Relaxed structures: Pm-3m AuZn(100) on Fm-3m SrO(100)

5 cells of AuZn(100) on 4 of SrO(100), with [02-1] along [011]; the film is strained by +3.7% and +3.7% in the plane and −6.5% along its normal. The learned potential PET-MAD placed the film on the substrate, for up to three pairs of terminations. DFT then relaxed up to 6 Å on each side of the interface, with the rest of the substrate held and the rest of the film rigid, and the same atoms of each slab alone.

The interface (20 Au, 28 O, 28 Sr and 20 Zn atoms), relaxed in r2SCAN+rVV10:
96
Lattice="7.2816 0 0 0 7.2816 0 0 0 40.96" pbc="T T F"
Sr 0 0 6.52
Sr 3.64 0 6.52
Sr 0 3.641 6.52
Sr 3.64 3.641 6.52
O 1.819 1.816 6.591
O 5.46 1.816 6.591
O 1.819 5.457 6.591
O 5.46 5.457 6.591
O 3.639 0.001 9.071
O 7.28 0.001 9.071
Sr 1.821 1.822 9.07
Sr 5.462 1.822 9.07
O 3.639 3.642 9.071
O 7.28 3.642 9.071
Sr 1.821 5.463 9.07
Sr 5.462 5.463 9.07
Sr 0 0 11.651
Sr 3.641 0 11.651
O 1.82 1.82 11.651
O 5.461 1.82 11.651
Sr 0 3.641 11.651
Sr 3.641 3.641 11.651
O 1.82 5.461 11.651
O 5.461 5.461 11.651
O 0 0 14.226
O 3.641 0 14.226
Sr 1.82 1.82 14.226
Sr 5.461 1.82 14.226
O 0 3.641 14.226
O 3.641 3.641 14.226
Sr 1.82 5.461 14.226
Sr 5.461 5.461 14.226
Sr 0 0 16.8
Sr 3.641 0 16.8
O 1.82 1.82 16.8
O 5.461 1.82 16.8
Sr 0 3.641 16.8
Sr 3.641 3.641 16.8
O 1.82 5.461 16.8
O 5.461 5.461 16.8
O 3.624 0.008 19.341
Sr 1.809 1.85 19.363
Sr 5.477 1.832 19.365
O 3.65 3.628 19.388
O 7.28 3.642 19.41
Sr 1.82 5.424 19.364
Sr 5.47 5.444 19.352
O 0.027 7.279 19.35
O 5.468 5.55 21.825
Sr 3.605 7.277 21.818
O 1.803 1.84 21.938
O 5.477 1.78 21.899
O 1.899 5.397 21.937
Sr 0.032 7.252 21.855
Sr 3.677 3.627 21.992
Sr 7.239 3.664 22.16
Zn 5.367 1.431 23.966
Zn 1.796 1.65 23.986
Zn 5.344 5.983 23.974
Zn 2.092 5.459 24.079
Au 0.288 7.048 24.946
Au 4.646 3.793 24.97
Au 3.5 0.11 25.158
Zn 7.049 4.655 25.324
Au 2.109 3.457 25.74
Au 6.873 2.175 25.875
Zn 4.421 2.01 26.893
Zn 3.366 5.43 26.934
Zn 1.751 0.889 27.024
Zn 6.046 6.605 27.072
Zn 0.301 3.883 27.656
Au 3.921 0.122 28.648
Au 2.621 3.052 28.62
Au 5.251 4.505 28.611
Au 1.111 6.128 28.615
Au 6.748 1.479 28.662
Zn 1.728 0.876 30.169
Zn 4.64 2.333 30.169
Zn 0.271 3.789 30.169
Zn 3.184 5.245 30.169
Zn 6.096 6.701 30.169
Au 3.91 0.146 31.597
Au 6.822 1.602 31.597
Au 2.454 3.058 31.597
Au 5.366 4.515 31.597
Au 0.997 5.971 31.597
Zn 1.718 0.871 33.227
Zn 4.631 2.327 33.227
Zn 0.262 3.784 33.227
Zn 3.175 5.24 33.227
Zn 6.087 6.696 33.227
Au 3.9 0.141 34.501
Au 6.812 1.597 34.501
Au 2.443 3.053 34.501
Au 5.356 4.509 34.501
Au 0.987 5.966 34.501

The strained slab of Pm-3m AuZn(100) alone (20 Au and 20 Zn atoms), relaxed in r2SCAN+rVV10:
40
Lattice="7.2816 0 0 0 7.2816 0 0 0 24" pbc="T T F"
Zn 7.056 2.721 6.635
Zn 4.62 2.269 7.227
Au 0.754 5.001 7.344
Zn 1.362 0.138 7.442
Zn 3.279 4.928 7.499
Zn 6.056 6.619 7.459
Au 2.144 2.578 7.855
Au 3.756 0.076 8.468
Au 5.538 4.333 8.635
Au 6.713 1.429 8.873
Zn 0.606 3.884 9.766
Zn 4.421 2.331 9.978
Zn 1.767 0.917 10.081
Zn 3.301 5.221 10.106
Zn 6.09 6.555 10.19
Au 2.444 3.11 11.546
Au 1.072 5.943 11.486
Au 3.939 0.175 11.581
Au 5.463 4.403 11.594
Au 6.895 1.636 11.657
Zn 1.774 0.871 13.073
Zn 4.687 2.327 13.073
Zn 0.318 3.783 13.073
Zn 3.231 5.24 13.073
Zn 6.144 6.696 13.073
Au 3.957 0.14 14.501
Au 6.869 1.596 14.501
Au 2.501 3.053 14.501
Au 5.413 4.509 14.501
Au 1.044 5.965 14.501
Zn 1.765 0.866 16.131
Zn 4.678 2.322 16.131
Zn 0.309 3.778 16.131
Zn 3.222 5.235 16.131
Zn 6.134 6.691 16.131
Au 3.947 0.135 17.406
Au 6.859 1.591 17.406
Au 2.49 3.048 17.406
Au 5.403 4.504 17.406
Au 1.034 5.96 17.406

The interface (20 Au, 28 O, 28 Sr and 20 Zn atoms), relaxed in r2SCAN+rVV10:
96
Lattice="7.2816 0 0 0 7.2816 0 0 0 43.2" pbc="T T F"
Sr 0 0 7.474
Sr 3.64 0 7.474
O 1.819 1.816 7.544
O 5.46 1.816 7.544
Sr 0 3.641 7.474
Sr 3.64 3.641 7.474
O 1.819 5.457 7.544
O 5.46 5.457 7.544
O 3.639 0.001 10.025
O 7.28 0.001 10.025
Sr 1.821 1.822 10.024
Sr 5.462 1.822 10.024
O 3.639 3.642 10.025
O 7.28 3.642 10.025
Sr 1.821 5.463 10.024
Sr 5.462 5.463 10.024
Sr 0 0 12.605
Sr 3.641 0 12.605
O 1.82 1.82 12.605
O 5.461 1.82 12.605
Sr 0 3.641 12.605
Sr 3.641 3.641 12.605
O 1.82 5.461 12.605
O 5.461 5.461 12.605
O 0 0 15.18
O 3.641 0 15.18
Sr 1.82 1.82 15.18
Sr 5.461 1.82 15.18
O 0 3.641 15.18
O 3.641 3.641 15.18
Sr 1.82 5.461 15.18
Sr 5.461 5.461 15.18
Sr 0 0 17.754
Sr 3.641 0 17.754
O 1.82 1.82 17.754
O 5.461 1.82 17.754
Sr 0 3.641 17.754
Sr 3.641 3.641 17.754
O 1.82 5.461 17.754
O 5.461 5.461 17.754
Sr 1.831 1.828 20.347
Sr 5.472 1.834 20.304
O 0.033 3.639 20.342
Sr 5.471 5.442 20.296
O 3.634 7.276 20.331
O 3.631 3.643 20.358
Sr 1.828 5.45 20.353
O 0.026 7.278 20.354
O 5.487 1.819 22.72
O 5.48 5.439 22.701
O 1.872 1.845 22.861
O 1.827 5.461 22.934
Sr 3.733 7.277 22.855
Sr 7.194 7.261 22.911
Sr 3.736 3.642 23.01
Sr 7.253 3.634 22.962
Au 1.904 1.492 25.107
Au 1.791 5.753 25.215
Au 6.399 1.694 25.731
Au 5.525 4.358 25.867
Au 4.362 6.972 25.935
Zn 0.744 3.588 26.441
Zn 6.829 6.511 26.498
Zn 4.083 2.193 26.682
Zn 3.253 4.817 27.176
Zn 1.865 0.28 27.281
Au 2.277 2.658 28.448
Au 6.763 1.107 28.544
Au 0.875 5.348 28.454
Au 5.385 4.033 28.667
Au 3.993 6.909 28.737
Zn 1.706 0.391 29.936
Zn 4.565 1.89 29.897
Zn 0.242 3.261 29.988
Zn 3.141 4.738 29.994
Zn 6.195 6.225 29.977
Au 6.845 1.129 31.524
Au 2.476 2.586 31.524
Au 5.388 4.042 31.524
Au 1.02 5.498 31.524
Au 3.932 6.955 31.524
Zn 1.747 0.403 32.911
Zn 4.659 1.859 32.911
Zn 0.29 3.315 32.911
Zn 3.203 4.771 32.911
Zn 6.116 6.228 32.911
Au 6.84 1.127 34.515
Au 2.471 2.583 34.515
Au 5.384 4.04 34.515
Au 1.015 5.496 34.515
Au 3.928 6.952 34.515
Zn 1.742 0.401 35.685
Zn 4.654 1.857 35.685
Zn 0.285 3.313 35.685
Zn 3.198 4.77 35.685
Zn 6.111 6.226 35.685

The strained slab of Pm-3m AuZn(100) alone (20 Au and 20 Zn atoms), relaxed in r2SCAN+rVV10:
40
Lattice="7.2816 0 0 0 7.2816 0 0 0 24" pbc="T T F"
Au 2.655 3.065 6.906
Au 6.503 1.365 7.095
Au 5.312 4.056 7.093
Au 1.577 5.693 7.056
Au 4.183 6.855 7.234
Zn 1.726 0.806 7.889
Zn 0.369 3.478 8.136
Zn 6.529 6.22 8.164
Zn 4.456 1.896 8.536
Zn 3.347 4.804 8.738
Au 6.876 1.115 9.93
Au 2.278 2.477 9.915
Au 5.576 4.022 9.976
Au 0.998 5.382 9.993
Au 3.903 7.022 10.085
Zn 6.136 6.265 11.346
Zn 1.683 0.325 11.377
Zn 4.653 1.919 11.352
Zn 3.248 4.708 11.366
Zn 0.305 3.256 11.474
Au 6.85 1.115 12.938
Au 2.481 2.572 12.938
Au 5.394 4.028 12.938
Au 1.025 5.484 12.938
Au 3.938 6.941 12.938
Zn 1.752 0.389 14.326
Zn 4.665 1.845 14.326
Zn 0.296 3.301 14.326
Zn 3.209 4.758 14.326
Zn 6.121 6.214 14.326
Au 6.846 1.113 15.929
Au 2.477 2.57 15.929
Au 5.389 4.026 15.929
Au 1.021 5.482 15.929
Au 3.933 6.939 15.929
Zn 1.747 0.387 17.1
Zn 4.66 1.843 17.1
Zn 0.291 3.3 17.1
Zn 3.204 4.756 17.1
Zn 6.116 6.212 17.1
